Relaxed surfaces of Pr2VSbO8 (I-4m2)

Miller indices refer to the conventional cell with roughly a = 7.4 Å, c = 6.5 Å. A slab's termination, or an adsorbate's site, needn't be the most stable one. Unless it was free, the lattice is the bulk crystal's, which may come from another functional.

A (100) slab with H2O added as an adsorbate (H2O25Pr6Sb3V3), relaxed in r2SCAN with the first 22 atoms held:
39
Lattice="6.6851 0 0 0 7.479 0 0 0 25.8153" pbc="T T F"
O 0.256 0 6.507
O 1.093 3.74 6.727
Sb 1.641 0 7.736
O 2.954 1.364 7.7
O 2.954 6.115 7.7
O 5.526 2.421 7.931
O 5.526 5.058 7.931
Pr 5.061 0 8.003
Pr 3.271 3.74 7.982
V 6.657 3.74 7.957
O 0.562 0 9.296
O 1.088 3.74 9.3
O 4.5 0 10.337
O 3.752 3.74 10.277
Pr 0.091 0 11.658
V 3.397 0 11.658
O 2.318 1.327 11.658
O 6.253 2.34 11.658
Pr 1.661 3.74 11.658
Sb 5.017 3.74 11.658
O 6.253 5.139 11.658
O 2.318 6.152 11.658
O 3.755 3.745 13.036
O 4.499 7.477 12.978
O 1.086 3.753 14.043
O 0.54 7.471 14.018
Pr 5.041 0.005 15.302
O 5.523 2.418 15.351
Pr 3.284 3.737 15.364
V 6.638 3.743 15.363
O 5.516 5.063 15.38
Sb 1.623 0 15.57
O 2.932 1.363 15.59
O 2.938 6.122 15.631
O 1.023 3.735 16.649
O 0.243 7.478 16.811
O 3.336 3.739 17.945
H 2.361 3.811 17.968
H 3.687 4.422 18.521

A (100) slab with NH3 added as an adsorbate (H3NO24Pr6Sb3V3), relaxed in r2SCAN with the first 22 atoms held:
40
Lattice="6.6851 0 0 0 7.479 0 0 0 25.8153" pbc="T T F"
O 0.256 0 6.507
O 1.093 3.74 6.727
Sb 1.641 0 7.736
O 2.954 1.364 7.7
O 2.954 6.115 7.7
O 5.526 2.421 7.931
O 5.526 5.058 7.931
Pr 5.061 0 8.003
Pr 3.271 3.74 7.982
V 6.657 3.74 7.957
O 0.562 0 9.296
O 1.088 3.74 9.3
O 4.5 0 10.337
O 3.752 3.74 10.277
Pr 0.091 0 11.658
V 3.397 0 11.658
O 2.318 1.327 11.658
O 6.253 2.34 11.658
Pr 1.661 3.74 11.658
Sb 5.017 3.74 11.658
O 6.253 5.139 11.658
O 2.318 6.152 11.658
O 3.756 3.74 13.037
O 4.501 7.478 12.977
O 1.077 3.743 14.025
O 0.554 7.473 14.031
V 6.631 3.735 15.348
Pr 5.035 7.474 15.291
O 5.519 2.405 15.353
Pr 3.257 3.739 15.371
O 5.517 5.065 15.368
Sb 1.614 -0.001 15.598
O 2.933 1.354 15.658
O 2.93 6.12 15.666
O 1.018 3.723 16.625
O 0.224 0.008 16.831
N 3.942 3.632 17.939
H 4.782 3.084 18.093
H 3.175 3.198 18.44
H 4.101 4.54 18.36
